Relaxed point defects in Ag4Ba4Si2Te9 (Pbam)

Each is one defect in a periodic cell, named by the atoms that it adds and removes. Nearby atoms may have rearranged, and its site needn't be the most stable one. Unless it was free, the lattice is the bulk crystal's, which may come from another functional.

One Ag vacancy (Ag15Ba16Si8Te36), relaxed in r2SCAN:
75
Lattice="-8.7193 0 10.3305 8.7193 0 10.3305 0 13.7186 20.661" pbc="T T T"
Ag -0.068 0.129 1.42
Si 0.703 0.952 5.102
Te 2.129 0.865 7.2
Ba -3.308 2.373 7.853
Ag 0.034 0.018 8.881
Ag 2.032 1.643 10.33
Te -0.664 2.596 10.33
Ag 0.034 0.018 11.78
Ba -3.308 2.373 12.808
Ba 5.406 2.392 12.8
Ba 1.044 4.466 12.848
Te -6.611 0.891 13.338
Te -2.219 6.001 13.448
Te 2.129 0.865 13.461
Te -0.824 2.929 15.514
Te 7.895 2.929 15.478
Te -5.178 3.912 15.493
Te 3.541 3.912 15.498
Si -3.677 5.902 15.511
Si 5.042 5.902 15.48
Si 0.703 0.952 15.559
Te 6.5 6.001 17.544
Te -2.234 5.99 17.591
Te 2.239 7.7 17.576
Te 2.108 0.891 17.653
Ba -7.676 4.466 18.143
Ba -3.313 2.392 18.192
Ba 1.073 4.406 18.22
Ba -1.041 9.262 18.178
Ag -0.068 0.129 19.241
Ag 4.369 6.836 19.228
Ag -4.354 6.85 19.229
Te -0.738 2.612 20.661
Te -5.096 4.282 20.661
Te 3.747 4.309 20.661
Ag -2.337 5.162 20.661
Ag 6.416 5.249 20.661
Te -0.016 6.856 20.661
Ag -6.375 8.475 20.661
Ag 2.317 8.465 20.661
Te -3.683 9.443 20.661
Te 5.026 9.408 20.661
Te 0.675 11.174 20.661
Ag 4.369 6.836 22.094
Ag -4.354 6.85 22.093
Ba 1.073 4.406 23.102
Ba -1.041 9.262 23.144
Ba 3.316 11.355 23.118
Ba 7.657 9.266 23.159
Te -2.234 5.99 23.731
Te -6.477 7.733 23.75
Te 2.239 7.7 23.746
Te -2.136 12.838 23.739
Si -5.032 7.81 25.832
Si 3.687 7.81 25.82
Te -3.534 9.803 25.834
Te 5.186 9.803 25.819
Te 0.842 10.771 25.802
Si -0.658 12.766 25.795
Te -7.878 10.771 25.851
Te 2.242 7.733 27.903
Te -2.083 12.845 27.887
Te 6.584 12.838 27.914
Ba -1.062 9.266 28.494
Ba 3.301 11.319 28.485
Ba -5.403 11.355 28.535
Te 0.004 6.876 30.991
Te 0.671 11.14 30.991
Ag -1.996 12.163 30.991
Ag 6.708 12.151 30.991
Te -4.288 13.675 30.991
Te 4.319 13.698 30.991
Ba 3.301 11.319 33.498
Te -2.083 12.845 34.096
Si -0.658 12.766 36.188
